Relaxed structures from a DFT study of a free-standing 1.42 nm thick (110) film of NiAl (Pm-3m); 7 atomic layers

They can include metastable forms, forms that only their symmetry keeps from distorting, and reference structures, such as a clean host or a free molecule. Many lattices were held, and may come from another functional.

A film (7 Al and 7 Ni atoms), relaxed in r2SCAN:
14
Lattice="2.8616 0 0 0 4.0469 0 0 0 27.1" pbc="T T F"
Al 1.431 2.023 7.401
Ni 0 0 7.576
Al 1.431 0 9.49
Ni 0 2.023 9.519
Ni 0 0 11.507
Al 1.431 2.023 11.53
Al 1.431 0 13.55
Ni 0 2.023 13.55
Ni 0 0 15.593
Al 1.431 2.023 15.57
Al 1.431 0 17.61
Ni 0 2.023 17.581
Ni 0 0 19.524
Al 1.431 2.023 19.699
